Relaxed structures from a DFT study of the reaction SiH2(g) + Cl* → SiH2Cl* (insertion in a surface bond) at a surface Si atom that is rebonded to a step on Cl-covered Si(001)-2×1 with rebonded SB steps

They can include metastable forms and reference structures, such as a clean host or a free molecule. Learned potentials proposed many of the starting structures, and made any amorphous part.

A slab (Cl28H66Si205), relaxed in r2SCAN+rVV10 with the first 128 atoms held:
299
Lattice="15.3748 0 0 0 30.7495 0 0 0 25" pbc="T T F"
H 1.922 0.789 6
H 5.766 0.789 6
H 9.609 0.789 6
H 13.453 0.789 6
H 1.922 3.055 6
H 5.766 3.055 6
H 9.609 3.055 6
H 13.453 3.055 6
H 1.922 4.633 6
H 5.766 4.633 6
H 9.609 4.633 6
H 13.453 4.633 6
H 1.922 6.899 6
H 5.766 6.899 6
H 9.609 6.899 6
H 13.453 6.899 6
H 1.922 8.476 6
H 5.766 8.476 6
H 9.609 8.476 6
H 13.453 8.476 6
H 1.922 10.742 6
H 5.766 10.742 6
H 9.609 10.742 6
H 13.453 10.742 6
H 1.922 12.32 6
H 5.766 12.32 6
H 9.609 12.32 6
H 13.453 12.32 6
H 1.922 14.586 6
H 5.766 14.586 6
H 9.609 14.586 6
H 13.453 14.586 6
H 1.922 16.164 6
H 5.766 16.164 6
H 9.609 16.164 6
H 13.453 16.164 6
H 1.922 18.43 6
H 5.766 18.43 6
H 9.609 18.43 6
H 13.453 18.43 6
H 1.922 20.007 6
H 5.766 20.007 6
H 9.609 20.007 6
H 13.453 20.007 6
H 1.922 22.273 6
H 5.766 22.273 6
H 9.609 22.273 6
H 13.453 22.273 6
H 1.922 23.851 6
H 5.766 23.851 6
H 9.609 23.851 6
H 13.453 23.851 6
H 1.922 26.117 6
H 5.766 26.117 6
H 9.609 26.117 6
H 13.453 26.117 6
H 1.922 27.695 6
H 5.766 27.695 6
H 9.609 27.695 6
H 13.453 27.695 6
H 1.922 29.961 6
H 5.766 29.961 6
H 9.609 29.961 6
H 13.453 29.961 6
Si 1.922 1.922 6.968
Si 5.766 1.922 6.968
Si 9.609 1.922 6.968
Si 13.453 1.922 6.968
Si 1.922 5.766 6.968
Si 5.766 5.766 6.968
Si 9.609 5.766 6.968
Si 13.453 5.766 6.968
Si 1.922 9.609 6.968
Si 5.766 9.609 6.968
Si 9.609 9.609 6.968
Si 13.453 9.609 6.968
Si 1.922 13.453 6.968
Si 5.766 13.453 6.968
Si 9.609 13.453 6.968
Si 13.453 13.453 6.968
Si 1.922 17.297 6.968
Si 5.766 17.297 6.968
Si 9.609 17.297 6.968
Si 13.453 17.297 6.968
Si 1.922 21.14 6.968
Si 5.766 21.14 6.968
Si 9.609 21.14 6.968
Si 13.453 21.14 6.968
Si 1.922 24.984 6.968
Si 5.766 24.984 6.968
Si 9.609 24.984 6.968
Si 13.453 24.984 6.968
Si 1.922 28.828 6.968
Si 5.766 28.828 6.968
Si 9.609 28.828 6.968
Si 13.453 28.828 6.968
Si 0 1.922 8.327
Si 3.844 1.922 8.327
Si 7.687 1.922 8.327
Si 11.531 1.922 8.327
Si 0 5.766 8.327
Si 3.844 5.766 8.327
Si 7.687 5.766 8.327
Si 11.531 5.766 8.327
Si 0 9.609 8.327
Si 3.844 9.609 8.327
Si 7.687 9.609 8.327
Si 11.531 9.609 8.327
Si 0 13.453 8.327
Si 3.844 13.453 8.327
Si 7.687 13.453 8.327
Si 11.531 13.453 8.327
Si 0 17.297 8.327
Si 3.844 17.297 8.327
Si 7.687 17.297 8.327
Si 11.531 17.297 8.327
Si 0 21.14 8.327
Si 3.844 21.14 8.327
Si 7.687 21.14 8.327
Si 11.531 21.14 8.327
Si 0 24.984 8.327
Si 3.844 24.984 8.327
Si 7.687 24.984 8.327
Si 11.531 24.984 8.327
Si 0 28.828 8.327
Si 3.844 28.828 8.327
Si 7.687 28.828 8.327
Si 11.531 28.828 8.327
Si -0.001 3.842 9.631
Si 3.844 3.841 9.631
Si 7.689 3.842 9.631
Si 11.532 3.844 9.632
Si 3.86 11.526 9.627
Si 7.663 11.531 9.624
Si 11.553 11.528 9.623
Si 15.367 11.53 9.624
Si 3.859 26.91 9.618
Si 7.67 26.91 9.618
Si 11.545 26.91 9.618
Si 15.356 26.91 9.617
Si 3.867 15.38 9.684
Si 7.648 15.379 9.684
Si 11.559 15.381 9.674
Si 15.373 15.378 9.691
Si 3.875 19.223 9.705
Si 7.656 19.224 9.703
Si 11.558 19.222 9.706
Si 15.334 19.225 9.701
Si 3.867 23.058 9.668
Si 7.662 23.058 9.668
Si 11.551 23.058 9.667
Si 15.346 23.058 9.666
Si 3.846 7.709 9.778
Si 7.704 7.705 9.767
Si 11.538 7.719 9.79
Si 15.362 7.706 9.771
Si 3.846 30.718 9.788
Si 7.686 30.719 9.787
Si 11.532 30.718 9.787
Si 15.372 30.719 9.787
Si 1.922 3.824 10.949
Si 5.767 3.825 10.95
Si 1.926 11.489 10.903
Si 9.609 11.514 10.883
Si 1.917 23.063 10.946
Si 1.92 26.93 10.881
Si 9.607 26.923 10.885
Si 9.61 3.841 10.953
Si 13.453 3.843 10.954
Si 5.761 11.572 10.98
Si 13.462 11.594 10.966
Si 1.944 15.373 11.011
Si 9.606 15.389 10.954
Si 1.913 19.242 10.986
Si 9.606 19.221 11.003
Si 9.606 23.05 10.954
Si 5.765 26.856 10.955
Si 13.45 26.857 10.955
Si 5.749 15.419 11.11
Si 13.461 15.435 11.079
Si 5.764 23.021 11.069
Si 13.447 23.019 11.066
Si 1.901 7.715 11.188
Si 5.795 7.729 11.187
Si 9.614 7.762 11.221
Si 13.458 7.784 11.236
Si 5.77 19.24 11.158
Si 13.445 19.234 11.161
Si 1.921 30.672 11.22
Si 5.767 30.653 11.232
Si 9.609 30.67 11.222
Si 13.451 30.655 11.231
Si 1.94 13.372 12.246
Si 9.609 13.415 12.186
Si 1.918 25.031 12.183
Si 9.606 25.022 12.187
Si 1.91 17.319 12.302
Si 9.602 17.277 12.308
Si 1.915 21.183 12.304
Si 9.604 21.164 12.309
Si 5.761 24.973 12.343
Si 13.447 24.971 12.338
Si 1.923 1.983 12.428
Si 5.767 1.978 12.426
Si 9.611 1.989 12.423
Si 13.452 1.985 12.421
Si 1.918 5.672 12.411
Si 5.773 5.68 12.409
Si 9.612 5.693 12.424
Si 13.455 5.701 12.423
Si 5.74 13.455 12.399
Si 13.462 13.481 12.357
Si 1.895 9.753 12.483
Si 5.817 9.773 12.488
Si 9.621 9.841 12.521
Si 5.765 17.311 12.542
Si 13.442 17.297 12.54
Si 5.761 21.183 12.547
Si 13.444 21.179 12.542
Si 1.918 28.603 12.515
Si 5.767 28.572 12.542
Si 9.608 28.594 12.522
Si 13.449 28.571 12.543
Si 13.468 9.877 12.556
Si 3.853 10.59 13.464
Si 3.846 2.629 13.635
Si 7.689 2.624 13.633
Si 11.534 2.629 13.632
Si 15.372 2.623 13.633
Si -0.001 5.048 13.63
Si 7.689 5.049 13.63
Si 3.847 5.056 13.617
Si 11.534 5.055 13.632
Si 7.742 13.119 13.584
Si 11.48 13.134 13.582
Si 0.06 13.158 13.611
Si 0.045 25.328 13.575
Si 3.788 25.346 13.578
Si 7.736 25.312 13.583
Si 11.476 25.312 13.582
Si 0.045 10.634 13.737
Si 7.707 10.608 13.72
Si 11.521 10.631 13.735
Si 3.79 13.136 13.723
Si 0.016 27.824 13.729
Si 3.822 27.835 13.725
Si 7.705 27.814 13.734
Si 11.51 27.814 13.734
Si 0.088 17.248 13.795
Si 7.785 17.188 13.804
Si 11.42 17.19 13.798
Si 3.736 17.416 13.783
Si 0.094 21.302 13.792
Si 7.787 21.266 13.802
Si 11.421 21.265 13.8
Si 3.732 21.356 13.794
Si 3.13 15.329 14.679
Si 8.388 15.064 14.9
Si 10.831 15.071 14.899
Si 0.715 15.173 14.885
Si 0.695 23.411 14.902
Si 3.131 23.442 14.899
Si 8.386 23.38 14.905
Si 10.826 23.379 14.904
Si 8.39 19.227 14.978
Si 10.821 19.227 14.977
Si 0.691 19.287 14.979
Si 3.113 19.377 14.981
Cl 3.846 5.803 15.542
Cl 3.844 1.925 15.572
Cl 7.691 1.909 15.566
Cl 11.533 1.912 15.565
Cl 15.372 1.908 15.566
Cl 0.009 5.769 15.563
Cl 7.681 5.77 15.561
Cl 11.532 5.771 15.566
Cl 3.868 10.194 15.628
Cl 0.072 9.93 15.684
Cl 7.675 9.914 15.67
Cl 11.513 9.94 15.682
Cl 0.017 28.514 15.674
Cl 3.823 28.529 15.669
Cl 7.702 28.508 15.678
Cl 11.512 28.507 15.678
Si 3.903 12.555 16.108
Cl 3.907 14.988 16.672
H 5.171 12.41 16.857
Cl 0.15 15.144 16.873
Cl 7.734 15.077 16.862
Cl 11.496 15.098 16.853
Cl 7.72 19.222 16.93
Cl 11.491 19.223 16.928
Cl 0.006 19.265 16.924
Cl 3.807 19.287 16.924
Cl 0.029 23.375 16.854
Cl 3.8 23.388 16.85
Cl 7.727 23.352 16.859
Cl 11.485 23.351 16.858
H 2.697 12.415 16.954

A slab (Cl28H66Si205), relaxed in r2SCAN+rVV10 with the first 128 atoms held:
299
Lattice="15.3748 0 0 0 30.7495 0 0 0 25" pbc="T T F"
H 1.922 0.789 6
H 5.766 0.789 6
H 9.609 0.789 6
H 13.453 0.789 6
H 1.922 3.055 6
H 5.766 3.055 6
H 9.609 3.055 6
H 13.453 3.055 6
H 1.922 4.633 6
H 5.766 4.633 6
H 9.609 4.633 6
H 13.453 4.633 6
H 1.922 6.899 6
H 5.766 6.899 6
H 9.609 6.899 6
H 13.453 6.899 6
H 1.922 8.476 6
H 5.766 8.476 6
H 9.609 8.476 6
H 13.453 8.476 6
H 1.922 10.742 6
H 5.766 10.742 6
H 9.609 10.742 6
H 13.453 10.742 6
H 1.922 12.32 6
H 5.766 12.32 6
H 9.609 12.32 6
H 13.453 12.32 6
H 1.922 14.586 6
H 5.766 14.586 6
H 9.609 14.586 6
H 13.453 14.586 6
H 1.922 16.164 6
H 5.766 16.164 6
H 9.609 16.164 6
H 13.453 16.164 6
H 1.922 18.43 6
H 5.766 18.43 6
H 9.609 18.43 6
H 13.453 18.43 6
H 1.922 20.007 6
H 5.766 20.007 6
H 9.609 20.007 6
H 13.453 20.007 6
H 1.922 22.273 6
H 5.766 22.273 6
H 9.609 22.273 6
H 13.453 22.273 6
H 1.922 23.851 6
H 5.766 23.851 6
H 9.609 23.851 6
H 13.453 23.851 6
H 1.922 26.117 6
H 5.766 26.117 6
H 9.609 26.117 6
H 13.453 26.117 6
H 1.922 27.695 6
H 5.766 27.695 6
H 9.609 27.695 6
H 13.453 27.695 6
H 1.922 29.961 6
H 5.766 29.961 6
H 9.609 29.961 6
H 13.453 29.961 6
Si 1.922 1.922 6.968
Si 5.766 1.922 6.968
Si 9.609 1.922 6.968
Si 13.453 1.922 6.968
Si 1.922 5.766 6.968
Si 5.766 5.766 6.968
Si 9.609 5.766 6.968
Si 13.453 5.766 6.968
Si 1.922 9.609 6.968
Si 5.766 9.609 6.968
Si 9.609 9.609 6.968
Si 13.453 9.609 6.968
Si 1.922 13.453 6.968
Si 5.766 13.453 6.968
Si 9.609 13.453 6.968
Si 13.453 13.453 6.968
Si 1.922 17.297 6.968
Si 5.766 17.297 6.968
Si 9.609 17.297 6.968
Si 13.453 17.297 6.968
Si 1.922 21.14 6.968
Si 5.766 21.14 6.968
Si 9.609 21.14 6.968
Si 13.453 21.14 6.968
Si 1.922 24.984 6.968
Si 5.766 24.984 6.968
Si 9.609 24.984 6.968
Si 13.453 24.984 6.968
Si 1.922 28.828 6.968
Si 5.766 28.828 6.968
Si 9.609 28.828 6.968
Si 13.453 28.828 6.968
Si 0 1.922 8.327
Si 3.844 1.922 8.327
Si 7.687 1.922 8.327
Si 11.531 1.922 8.327
Si 0 5.766 8.327
Si 3.844 5.766 8.327
Si 7.687 5.766 8.327
Si 11.531 5.766 8.327
Si 0 9.609 8.327
Si 3.844 9.609 8.327
Si 7.687 9.609 8.327
Si 11.531 9.609 8.327
Si 0 13.453 8.327
Si 3.844 13.453 8.327
Si 7.687 13.453 8.327
Si 11.531 13.453 8.327
Si 0 17.297 8.327
Si 3.844 17.297 8.327
Si 7.687 17.297 8.327
Si 11.531 17.297 8.327
Si 0 21.14 8.327
Si 3.844 21.14 8.327
Si 7.687 21.14 8.327
Si 11.531 21.14 8.327
Si 0 24.984 8.327
Si 3.844 24.984 8.327
Si 7.687 24.984 8.327
Si 11.531 24.984 8.327
Si 0 28.828 8.327
Si 3.844 28.828 8.327
Si 7.687 28.828 8.327
Si 11.531 28.828 8.327
Si 0 3.843 9.632
Si 3.844 3.843 9.632
Si 7.687 3.843 9.632
Si 11.532 3.843 9.632
Si 0 11.533 9.629
Si 3.852 11.527 9.615
Si 7.681 11.527 9.615
Si 11.531 11.533 9.628
Si 3.86 26.909 9.619
Si 7.671 26.909 9.618
Si 11.547 26.909 9.618
Si 15.359 26.909 9.618
Si 3.86 15.383 9.67
Si 7.671 15.382 9.67
Si 11.543 15.376 9.68
Si 15.363 15.376 9.68
Si 3.879 19.219 9.709
Si 7.652 19.218 9.709
Si 11.562 19.222 9.702
Si 15.343 19.222 9.702
Si 3.869 23.056 9.669
Si 7.663 23.056 9.669
Si 11.555 23.057 9.668
Si 15.35 23.057 9.668
Si 3.843 7.714 9.781
Si 7.688 7.714 9.781
Si 11.535 7.716 9.785
Si 15.371 7.716 9.785
Si 3.846 30.718 9.788
Si 7.685 30.718 9.788
Si 11.533 30.718 9.788
Si 15.373 30.718 9.788
Si 1.939 11.531 10.919
Si 9.593 11.531 10.919
Si 5.766 11.567 10.928
Si 13.453 11.58 10.946
Si 1.922 26.923 10.884
Si 9.609 26.923 10.884
Si 1.922 3.84 10.952
Si 5.766 3.837 10.953
Si 9.609 3.84 10.952
Si 13.453 3.843 10.954
Si 1.935 15.373 10.989
Si 9.597 15.371 10.99
Si 1.921 19.224 10.996
Si 9.61 19.224 10.996
Si 1.921 23.051 10.951
Si 9.61 23.051 10.952
Si 5.766 26.85 10.957
Si 13.453 26.853 10.956
Si 5.765 15.437 11.051
Si 13.453 15.432 11.066
Si 5.766 23.009 11.071
Si 13.453 23.014 11.069
Si 1.918 7.757 11.216
Si 5.766 7.762 11.214
Si 9.613 7.757 11.217
Si 13.453 7.781 11.233
Si 5.766 19.214 11.176
Si 13.453 19.233 11.152
Si 1.922 30.671 11.223
Si 5.766 30.652 11.233
Si 9.61 30.671 11.223
Si 13.453 30.654 11.233
Si 1.922 25.022 12.185
Si 9.609 25.021 12.185
Si 1.955 13.415 12.272
Si 9.574 13.413 12.273
Si 5.766 13.469 12.272
Si 13.453 13.467 12.32
Si 1.919 17.288 12.304
Si 9.612 17.287 12.304
Si 1.921 21.166 12.305
Si 9.61 21.165 12.306
Si 5.766 24.963 12.342
Si 13.453 24.966 12.34
Si 1.922 1.989 12.425
Si 5.766 1.981 12.424
Si 9.61 1.989 12.424
Si 13.453 1.985 12.423
Si 1.921 5.692 12.423
Si 5.766 5.694 12.419
Si 9.61 5.692 12.423
Si 13.453 5.7 12.423
Si 1.913 9.826 12.523
Si 5.766 9.844 12.505
Si 9.617 9.827 12.523
Si 13.453 9.871 12.543
Si 13.452 17.295 12.522
Si 5.766 21.165 12.549
Si 13.453 21.17 12.542
Si 1.922 28.594 12.522
Si 5.766 28.565 12.545
Si 9.61 28.594 12.522
Si 13.453 28.566 12.546
Si 5.766 17.266 12.559
Si -0.001 2.629 13.633
Si 3.845 2.628 13.632
Si 7.686 2.628 13.632
Si 11.533 2.629 13.632
Si -0.001 5.055 13.632
Si 3.845 5.054 13.63
Si 7.686 5.054 13.631
Si 11.533 5.055 13.632
Si 0.034 13.121 13.582
Si 11.497 13.121 13.582
Si 0.052 25.311 13.581
Si 3.792 25.313 13.581
Si 7.74 25.313 13.582
Si 11.48 25.311 13.581
Si 0.014 10.62 13.736
Si 3.831 10.574 13.706
Si 7.699 10.577 13.708
Si 11.517 10.621 13.736
Si 3.92 13.073 13.719
Si 7.609 13.077 13.722
Si 0.019 27.813 13.734
Si 3.825 27.813 13.733
Si 7.707 27.813 13.733
Si 11.512 27.813 13.734
Si 0.088 17.205 13.781
Si 3.724 17.218 13.806
Si 7.806 17.217 13.807
Si 11.442 17.204 13.782
Si 0.102 21.268 13.797
Si 3.737 21.276 13.798
Si 7.794 21.275 13.799
Si 11.429 21.267 13.797
Si 0.608 15.083 14.879
Si 10.92 15.083 14.88
Si 3.033 15.163 14.928
Si 8.495 15.158 14.926
Si 0.701 23.38 14.903
Si 3.14 23.385 14.903
Si 8.391 23.384 14.903
Si 10.831 23.38 14.903
Si 0.698 19.233 14.975
Si 8.402 19.249 14.98
Si 10.833 19.232 14.976
Si 3.129 19.251 14.979
H 5.759 14.903 15.258
Si 5.756 13.411 15.352
Cl 0 1.917 15.567
Cl 3.843 1.915 15.566
Cl 7.688 1.915 15.566
Cl 11.532 1.912 15.565
Cl 0 5.768 15.566
Cl 3.845 5.766 15.564
Cl 7.687 5.768 15.564
Cl 11.53 5.772 15.565
Cl 0.019 9.926 15.68
Cl 3.859 9.865 15.65
Cl 7.673 9.863 15.65
Cl 11.513 9.926 15.68
Cl 0.019 28.505 15.678
Cl 3.826 28.506 15.677
Cl 7.705 28.505 15.678
Cl 11.513 28.505 15.678
H 5.743 13.063 16.807
Cl 11.621 15.115 16.817
Cl 15.279 15.115 16.815
Cl 0.026 19.221 16.924
Cl 7.726 19.249 16.928
Cl 11.506 19.221 16.925
Cl 3.806 19.252 16.926
Cl 11.49 23.349 16.856
Cl 0.04 23.35 16.856
Cl 3.802 23.355 16.856
Cl 7.732 23.353 16.857
Cl 3.447 15.315 16.958
Cl 8.074 15.299 16.956

A slab (Cl28H66Si205), relaxed in r2SCAN+rVV10 with the first 128 atoms held:
299
Lattice="15.3748 0 0 0 30.7495 0 0 0 25" pbc="T T F"
H 1.922 0.789 6
H 5.766 0.789 6
H 9.609 0.789 6
H 13.453 0.789 6
H 1.922 3.055 6
H 5.766 3.055 6
H 9.609 3.055 6
H 13.453 3.055 6
H 1.922 4.633 6
H 5.766 4.633 6
H 9.609 4.633 6
H 13.453 4.633 6
H 1.922 6.899 6
H 5.766 6.899 6
H 9.609 6.899 6
H 13.453 6.899 6
H 1.922 8.476 6
H 5.766 8.476 6
H 9.609 8.476 6
H 13.453 8.476 6
H 1.922 10.742 6
H 5.766 10.742 6
H 9.609 10.742 6
H 13.453 10.742 6
H 1.922 12.32 6
H 5.766 12.32 6
H 9.609 12.32 6
H 13.453 12.32 6
H 1.922 14.586 6
H 5.766 14.586 6
H 9.609 14.586 6
H 13.453 14.586 6
H 1.922 16.164 6
H 5.766 16.164 6
H 9.609 16.164 6
H 13.453 16.164 6
H 1.922 18.43 6
H 5.766 18.43 6
H 9.609 18.43 6
H 13.453 18.43 6
H 1.922 20.007 6
H 5.766 20.007 6
H 9.609 20.007 6
H 13.453 20.007 6
H 1.922 22.273 6
H 5.766 22.273 6
H 9.609 22.273 6
H 13.453 22.273 6
H 1.922 23.851 6
H 5.766 23.851 6
H 9.609 23.851 6
H 13.453 23.851 6
H 1.922 26.117 6
H 5.766 26.117 6
H 9.609 26.117 6
H 13.453 26.117 6
H 1.922 27.695 6
H 5.766 27.695 6
H 9.609 27.695 6
H 13.453 27.695 6
H 1.922 29.961 6
H 5.766 29.961 6
H 9.609 29.961 6
H 13.453 29.961 6
Si 1.922 1.922 6.968
Si 5.766 1.922 6.968
Si 9.609 1.922 6.968
Si 13.453 1.922 6.968
Si 1.922 5.766 6.968
Si 5.766 5.766 6.968
Si 9.609 5.766 6.968
Si 13.453 5.766 6.968
Si 1.922 9.609 6.968
Si 5.766 9.609 6.968
Si 9.609 9.609 6.968
Si 13.453 9.609 6.968
Si 1.922 13.453 6.968
Si 5.766 13.453 6.968
Si 9.609 13.453 6.968
Si 13.453 13.453 6.968
Si 1.922 17.297 6.968
Si 5.766 17.297 6.968
Si 9.609 17.297 6.968
Si 13.453 17.297 6.968
Si 1.922 21.14 6.968
Si 5.766 21.14 6.968
Si 9.609 21.14 6.968
Si 13.453 21.14 6.968
Si 1.922 24.984 6.968
Si 5.766 24.984 6.968
Si 9.609 24.984 6.968
Si 13.453 24.984 6.968
Si 1.922 28.828 6.968
Si 5.766 28.828 6.968
Si 9.609 28.828 6.968
Si 13.453 28.828 6.968
Si 0 1.922 8.327
Si 3.844 1.922 8.327
Si 7.687 1.922 8.327
Si 11.531 1.922 8.327
Si 0 5.766 8.327
Si 3.844 5.766 8.327
Si 7.687 5.766 8.327
Si 11.531 5.766 8.327
Si 0 9.609 8.327
Si 3.844 9.609 8.327
Si 7.687 9.609 8.327
Si 11.531 9.609 8.327
Si 0 13.453 8.327
Si 3.844 13.453 8.327
Si 7.687 13.453 8.327
Si 11.531 13.453 8.327
Si 0 17.297 8.327
Si 3.844 17.297 8.327
Si 7.687 17.297 8.327
Si 11.531 17.297 8.327
Si 0 21.14 8.327
Si 3.844 21.14 8.327
Si 7.687 21.14 8.327
Si 11.531 21.14 8.327
Si 0 24.984 8.327
Si 3.844 24.984 8.327
Si 7.687 24.984 8.327
Si 11.531 24.984 8.327
Si 0 28.828 8.327
Si 3.844 28.828 8.327
Si 7.687 28.828 8.327
Si 11.531 28.828 8.327
Si -0.001 3.844 9.633
Si 3.842 3.843 9.632
Si 7.687 3.843 9.631
Si 11.531 3.844 9.632
Si 3.864 11.527 9.62
Si 7.672 11.527 9.623
Si 11.547 11.529 9.617
Si 15.36 11.53 9.615
Si 3.86 26.909 9.619
Si 7.671 26.909 9.619
Si 11.547 26.909 9.619
Si 15.358 26.909 9.619
Si 3.867 15.381 9.668
Si 7.665 15.38 9.671
Si 11.555 15.38 9.67
Si 15.349 15.381 9.67
Si 3.876 19.218 9.708
Si 7.656 19.218 9.709
Si 11.564 19.219 9.708
Si 15.342 19.218 9.709
Si 3.868 23.056 9.669
Si 7.663 23.056 9.669
Si 11.555 23.056 9.669
Si 15.35 23.056 9.669
Si -0.001 7.718 9.786
Si 3.847 7.721 9.79
Si 7.685 7.72 9.79
Si 11.531 7.72 9.789
Si 3.846 30.718 9.789
Si 7.685 30.718 9.789
Si 11.532 30.718 9.789
Si 15.373 30.718 9.789
Si 1.923 11.518 10.88
Si 9.612 11.517 10.886
Si 13.456 11.593 10.95
Si 1.922 26.921 10.885
Si 9.609 26.921 10.885
Si 1.921 3.843 10.953
Si 5.765 3.842 10.952
Si 9.608 3.843 10.952
Si 13.452 3.844 10.955
Si 5.767 11.579 10.966
Si 1.921 15.389 10.953
Si 9.611 15.385 10.958
Si 1.922 19.218 11.003
Si 9.611 19.217 11.002
Si 1.922 23.047 10.954
Si 9.609 23.047 10.954
Si 5.765 26.85 10.957
Si 13.453 26.85 10.957
Si 5.765 15.427 11.069
Si 13.451 15.428 11.073
Si 5.765 23.007 11.071
Si 13.453 23.007 11.072
Si 1.921 7.766 11.221
Si 5.766 7.788 11.238
Si 9.607 7.773 11.227
Si 13.454 7.783 11.229
Si 5.765 19.218 11.166
Si 13.452 19.217 11.169
Si 1.922 30.67 11.225
Si 5.766 30.653 11.235
Si 9.609 30.67 11.226
Si 13.452 30.652 11.235
Si 1.921 13.417 12.185
Si 9.611 13.413 12.195
Si 1.922 25.019 12.186
Si 9.609 25.019 12.186
Si 5.763 13.473 12.339
Si 13.448 13.473 12.345
Si 1.922 17.275 12.309
Si 9.613 17.275 12.307
Si 1.922 21.16 12.308
Si 9.61 21.16 12.308
Si 5.766 24.962 12.341
Si 13.453 24.961 12.342
Si 1.921 1.991 12.424
Si 5.766 1.986 12.424
Si 9.608 1.993 12.426
Si 13.452 1.985 12.423
Si 1.92 5.696 12.424
Si 5.762 5.702 12.416
Si 9.61 5.699 12.419
Si 13.452 5.703 12.424
Si 1.919 9.846 12.514
Si 9.6 9.854 12.529
Si 13.46 9.875 12.527
Si 5.765 17.273 12.545
Si 13.45 17.273 12.55
Si 5.765 21.161 12.547
Si 13.452 21.161 12.548
Si 1.922 28.591 12.524
Si 5.766 28.562 12.547
Si 9.609 28.591 12.524
Si 13.453 28.562 12.547
Si 5.777 9.871 12.568
Si 3.844 2.63 13.632
Si 7.685 2.635 13.635
Si 11.532 2.632 13.633
Si 15.373 2.63 13.632
Si 3.844 5.056 13.63
Si 7.684 5.062 13.622
Si 11.53 5.058 13.631
Si 15.373 5.057 13.633
Si 0.05 13.13 13.58
Si 3.791 13.131 13.581
Si 7.733 13.13 13.582
Si 11.479 13.122 13.595
Si 0.052 25.305 13.583
Si 3.792 25.305 13.583
Si 7.739 25.305 13.583
Si 11.479 25.304 13.583
Si 0.019 10.627 13.729
Si 3.818 10.627 13.726
Si 11.524 10.611 13.719
Si 0.019 27.808 13.735
Si 3.824 27.808 13.735
Si 7.707 27.808 13.735
Si 11.512 27.808 13.735
Si 7.711 10.63 13.775
Si 0.103 17.179 13.8
Si 3.74 17.179 13.801
Si 7.793 17.18 13.794
Si 11.425 17.173 13.808
Si 0.104 21.255 13.801
Si 3.739 21.256 13.801
Si 7.792 21.255 13.8
Si 11.426 21.254 13.802
Si 0.699 15.064 14.903
Si 3.14 15.064 14.904
Si 8.376 15.07 14.903
Si 10.818 15.056 14.914
Si 0.701 23.37 14.904
Si 3.142 23.37 14.904
Si 8.388 23.369 14.904
Si 10.829 23.369 14.904
Si 0.705 19.217 14.978
Si 3.137 19.217 14.978
Si 8.39 19.216 14.975
Si 10.823 19.215 14.979
Cl 0 1.915 15.566
Cl 3.843 1.917 15.566
Cl 7.686 1.928 15.571
Cl 11.53 1.918 15.566
Cl -0.001 5.769 15.567
Cl 3.845 5.774 15.563
Cl 7.677 5.808 15.55
Cl 11.517 5.776 15.565
Cl 11.597 9.84 15.635
Cl 0.017 9.928 15.67
Cl 3.776 9.934 15.676
Cl 0.018 28.501 15.679
Cl 3.825 28.502 15.679
Cl 7.705 28.502 15.679
Cl 11.513 28.502 15.679
Si 7.881 10.082 16.058
H 8.694 8.866 16.282
H 6.557 9.944 16.7
Cl 7.7 15.17 16.848
Cl 8.831 11.696 16.933
Cl 0.036 15.088 16.856
Cl 3.796 15.085 16.859
Cl 11.464 15.076 16.872
Cl 0.033 19.217 16.927
Cl 3.807 19.219 16.928
Cl 7.716 19.22 16.924
Cl 11.491 19.219 16.93
Cl 0.043 23.346 16.858
Cl 3.801 23.346 16.858
Cl 7.729 23.345 16.857
Cl 11.487 23.346 16.858
